Relaxed surfaces of Cd2Sb2O7 (Imma)

Miller indices refer to the conventional cell with roughly a = 7.2 Å, b = 10.2 Å, c = 7.4 Å. A slab's termination, or an adsorbate's site, needn't be the most stable one. Unless it was free, the lattice is the bulk crystal's, which may come from another functional.

A (110) slab (16 Cd, 56 O and 16 Sb atoms), relaxed in r2SCAN with the first 38 atoms held:
88
Lattice="7.2744 0 0 -0.2298 12.7296 0 0 0 26.2026" pbc="T T F"
O 5.29 0.861 11.051
O 7.176 4.774 11.098
O 1.538 7.226 11.051
O 3.424 11.139 11.098
Cd -0.031 2.126 11.623
Cd 3.606 2.126 11.623
Sb 1.73 5.308 11.623
Sb 5.368 5.308 11.623
Cd -0.146 8.491 11.623
Cd 3.492 8.491 11.623
Sb 1.616 11.673 11.623
Sb 5.253 11.673 11.623
O 3.559 5.843 12.149
O -0.193 12.208 12.149
O 1.923 3.391 12.196
O 5.445 9.756 12.196
O 5.273 3.652 12.663
O 1.521 10.017 12.663
O 2.384 0.092 13.101
O 5.906 6.456 13.101
O 1.391 5.652 13.54
O 4.913 12.017 13.54
O 6.994 2.093 14.007
O 3.242 8.457 14.007
O 4.056 1.848 14.054
O 0.304 8.213 14.054
Cd 0.011 0.007 14.579
Sb 3.649 0.007 14.579
Cd 1.773 3.189 14.579
Sb 5.41 3.189 14.579
Sb -0.104 6.371 14.579
Cd 3.534 6.371 14.579
Sb 1.658 9.554 14.579
Cd 5.295 9.554 14.579
O 6.763 4.53 15.104
O 3.011 10.895 15.104
O 3.825 4.286 15.151
O 0.073 10.65 15.151
O 5.566 9.448 7.529
O 1.352 9.682 7.68
O 5.19 3.338 7.851
O 0.179 12.44 7.938
O 4.013 6.111 8.015
O 2.507 2.746 8.137
O 6.868 6.488 8.115
O 3.36 0.105 8.287
Sb 7.07 10.445 8.541
Sb 3.696 4.278 8.616
Cd 3.294 10.592 8.585
Sb 1.691 1.012 8.706
Cd 5.412 1.057 8.722
Cd 7.093 4.321 8.685
Cd 1.562 7.599 8.746
Sb 5.369 7.642 8.668
O 0.113 2.107 9.209
O 3.675 8.502 9.279
O 6.81 8.748 9.541
O 2.065 4.938 9.598
O 5.615 11.366 9.612
O 1.113 10.772 10.027
O 4.594 4.01 10.319
O 5.377 6.9 10.535
O 1.95 0.762 10.642
O 5.65 7.162 15.512
O 2.088 0.8 15.604
O 5.126 0.043 15.878
O 1.055 6.345 16.13
O 1.675 9.078 16.499
O 5.514 2.646 16.586
O 3.513 6.943 16.896
O 5.097 9.337 17.008
O 1.791 3.039 17.066
Sb 5.365 7.435 17.402
Sb 1.864 1.122 17.534
Cd 0.112 4.508 17.526
Cd 3.5 4.597 17.469
Cd 7.059 10.492 17.488
Sb 5.423 0.903 17.578
Sb 1.737 7.461 17.741
Cd 3.329 10.461 17.879
O 1.592 11.964 17.917
O 5.509 5.588 18.005
O -0.009 1.337 18.126
O 7.086 8.01 18.175
O 3.667 1.425 18.299
O 5.274 11.877 18.332
O 1.754 5.675 18.539
O 2.626 8.644 18.941

A (010) slab (8 Cd, 28 O and 8 Sb atoms), relaxed in r2SCAN with the first 16 atoms held:
44
Lattice="7.2436 0 0 0 7.3884 0 0 0 26.5884" pbc="T T F"
O 1.496 4.162 12.09
O 5.748 4.162 12.09
O 2.126 6.92 12.09
O 5.118 6.92 12.09
O 3.622 1.749 12.304
O 0 1.945 12.304
Cd 0 0 13.294
Sb 3.622 0 13.294
Sb 0 3.694 13.294
Cd 3.622 3.694 13.294
O 0 5.443 14.284
O 3.622 5.639 14.284
O 2.126 0.468 14.498
O 5.118 0.468 14.498
O 1.496 3.226 14.498
O 5.748 3.226 14.498
O 0 5.375 7.179
O 0 2.06 7.747
Sb 0 3.844 8.223
Cd 0 7.311 8.281
O 1.489 3.999 9.429
O 5.755 3.999 9.429
O 1.888 7.163 9.471
O 5.356 7.163 9.471
O 3.622 4.901 10.738
Sb 1.821 5.574 10.663
Sb 5.423 5.574 10.663
Cd 1.808 1.607 10.917
Cd 5.436 1.607 10.917
O 0 6.117 10.97
O 3.622 2.422 15.618
Cd 1.814 5.301 15.672
Cd 5.43 5.301 15.672
O 0 1.207 15.85
Sb 1.801 1.88 15.925
Sb 5.443 1.88 15.925
O 1.734 3.469 17.117
O 5.51 3.469 17.117
O 2.133 0.304 17.16
O 5.111 0.304 17.16
Cd 3.622 3.617 18.307
Sb 3.622 0.15 18.365
O 3.622 5.754 18.841
O 3.622 1.681 19.409

A (110) slab (8 Cd, 28 O and 8 Sb atoms), relaxed in r2SCAN with the first 18 atoms held:
44
Lattice="7.2744 0 0 -3.5223 6.3648 0 0 0 25.7639" pbc="T T F"
O -0.377 3.967 11.098
O 3.96 4.212 11.051
Sb 0.031 2.126 11.623
Cd 3.668 2.126 11.623
Sb -1.73 5.308 11.623
Cd 1.907 5.308 11.623
O 0.439 0.285 12.149
O 3.376 0.04 12.196
O 1.525 2.846 12.663
O 6.04 2.041 13.101
O -1.867 4.845 13.54
O 2.057 5.106 14.007
O 3.694 2.654 14.054
Cd 3.626 0.007 14.579
Cd 7.263 0.007 14.579
Sb 1.865 3.189 14.579
Sb 5.502 3.189 14.579
O 0.036 3.724 15.104
O -0.76 6.299 7.316
O 1.814 2.925 7.774
O -0.032 0.629 8.041
O 5.583 2.969 8.181
Cd 0.033 4.377 8.224
Sb 1.847 1.106 8.548
Cd 3.594 4.065 8.727
Sb 5.504 1.119 8.777
O 1.738 5.549 9.11
O 3.661 1.595 9.31
O -1.691 5.818 9.724
O 1.323 2.12 10.209
O 5.797 1.311 10.694
O 1.666 1.263 15.195
O 5.508 1.507 15.62
O -2.316 4.322 16.063
O 2.235 3.474 16.674
O 3.819 0.021 17.201
O 3.089 6.021 17.155
Cd 1.679 0.958 17.487
Sb 5.408 1.155 17.512
Cd -0.096 4.246 17.495
Sb 3.832 4.264 17.618
O -0.25 2.128 18.036
O 4.165 2.454 18.345
O -2.011 5.188 18.525

A (011) slab (16 Cd, 56 O and 16 Sb atoms), relaxed in r2SCAN with the first 38 atoms held:
88
Lattice="7.2744 0 0 0.0615 12.564 0 0 0 26.3584" pbc="T T F"
Sb 1.677 3.051 11.269
Sb 5.314 3.051 11.269
Cd 3.511 6.192 11.269
Sb 7.148 6.192 11.269
Sb 1.708 9.333 11.269
Sb 5.345 9.333 11.269
Sb 3.542 12.474 11.269
Cd 7.179 12.474 11.269
O 7.143 2.376 11.594
O 5.653 4.971 11.594
O 3.537 8.658 11.594
O 2.047 11.253 11.594
O 2.215 1.272 11.849
O 5.883 7.554 11.849
O 1.771 3.468 13.179
O 0.282 6.063 13.179
O 5.439 9.75 13.179
O 3.95 12.345 13.179
O 5.122 2.941 13.267
O 1.516 9.223 13.267
O 3.219 6.024 13.426
O 6.887 12.306 13.426
Cd 3.438 1.974 14.264
Cd 7.075 1.974 14.264
Sb 1.635 5.115 14.264
Cd 5.272 5.115 14.264
Cd 3.469 8.256 14.264
Cd 7.106 8.256 14.264
Cd 1.666 11.397 14.264
Sb 5.303 11.397 14.264
O 0.05 4.205 15.102
O 3.718 10.487 15.102
O 5.105 0.48 15.348
O 1.754 1.007 15.261
O 2.988 4.167 15.348
O 1.499 6.762 15.348
O 5.422 7.289 15.261
O 6.656 10.449 15.348
O 3.827 8.169 7.214
O 1.79 11.728 7.212
O 3.236 1.826 7.435
O 6.89 8.127 7.393
O 5.43 11.433 7.647
O 1.682 5.158 7.66
Cd 3.57 10.352 7.914
Cd 1.81 7.3 8.123
Cd 7.304 10.436 8.117
Sb 1.835 0.778 8.262
Sb 5.301 7.477 8.273
Cd 5.21 0.878 8.409
Cd 3.36 3.98 8.396
Cd 7.294 4.26 8.531
O 0.122 0.335 9.095
O 4.016 6.204 9.072
O 5.536 3.185 9.246
O 1.599 2.569 9.347
O 1.894 9.431 9.275
O 6.683 6.369 9.36
O 5.175 9.029 9.39
O 3.2 12.482 9.384
O 1.122 4.813 10.712
O 4.938 1.174 10.925
O 4.934 11.195 10.89
O 3.483 3.739 10.965
O 1.402 7.378 11.022
O 7.162 9.99 10.999
O 1.087 8.973 16.136
O 4.42 2.622 16.522
O 7.126 1.442 16.735
Sb 1.674 0.867 17.14
Sb 3.242 4.039 17.245
Sb 5.208 7.184 17.159
Sb 5.29 0.965 17.349
Sb 1.452 7.365 17.27
Sb 7.206 10.155 17.262
Cd 3.719 10.476 17.301
Cd 6.842 3.778 17.426
O 4.82 5.228 17.418
O 3.374 7.876 17.369
O 1.412 11.491 17.359
O 6.963 6.508 17.636
O 5.565 9.055 17.615
O 3.444 0.255 17.757
O 5.88 11.607 17.841
O 1.875 2.723 17.851
O 1.999 5.441 17.852
O 0.902 8.886 18.568
O 5.692 2.197 18.757

A (001) slab (12 Cd, 42 O and 12 Sb atoms), relaxed in r2SCAN:
66
Lattice="7.2436 0 0 0 10.2279 0 0 0 26.3991" pbc="T T F"
O 1.584 4.114 7.17
O 5.66 4.114 7.17
Cd 3.622 5.083 7.526
Sb 0 5.057 7.736
O 1.303 6.637 7.855
O 5.941 6.637 7.855
O 3.622 7.182 8.74
O 0 1.61 9.291
Cd 1.83 2.674 9.335
Cd 5.413 2.674 9.335
O 0 4.458 9.519
Sb 1.825 7.469 9.485
Sb 5.419 7.469 9.485
O 3.622 4.273 9.586
O 3.622 1.382 9.654
O 2.142 9.282 9.969
O 5.102 9.282 9.969
O 0 7.86 10.151
Cd 0 0.1 10.728
O 2.091 6.317 10.999
O 5.152 6.317 10.999
Sb 3.622 10.223 11.008
Sb 3.622 4.996 11.388
Cd 0 4.743 11.575
O 2.156 3.725 11.837
O 5.088 3.725 11.837
O 2.045 0.872 11.86
O 5.199 0.872 11.86
O 3.622 8.797 12.407
O 0 2.43 12.519
O 3.622 5.967 13.102
Sb 1.811 2.285 13.2
Sb 5.433 2.285 13.2
Cd 1.811 7.569 13.2
Cd 5.433 7.569 13.2
O 0 5.967 13.298
O 3.622 2.43 13.881
O 0 8.797 13.993
O 1.577 0.872 14.539
O 5.666 0.872 14.539
O 1.466 3.725 14.563
O 5.778 3.725 14.563
Cd 3.622 4.743 14.824
Sb 0 4.996 15.011
O 1.53 6.317 15.4
O 5.713 6.317 15.4
Sb 0 10.223 15.391
Cd 3.622 0.1 15.671
O 3.622 7.86 16.248
O 1.48 9.282 16.43
O 5.764 9.282 16.43
O 0 1.382 16.745
O 0 4.273 16.813
O 3.622 4.458 16.881
Sb 1.797 7.469 16.914
Sb 5.446 7.469 16.914
O 3.622 1.61 17.108
Cd 1.792 2.674 17.064
Cd 5.452 2.674 17.064
O 0 7.182 17.659
O 2.319 6.637 18.544
O 4.925 6.637 18.544
Sb 3.622 5.057 18.663
Cd 0 5.083 18.873
O 2.038 4.114 19.229
O 5.206 4.114 19.229
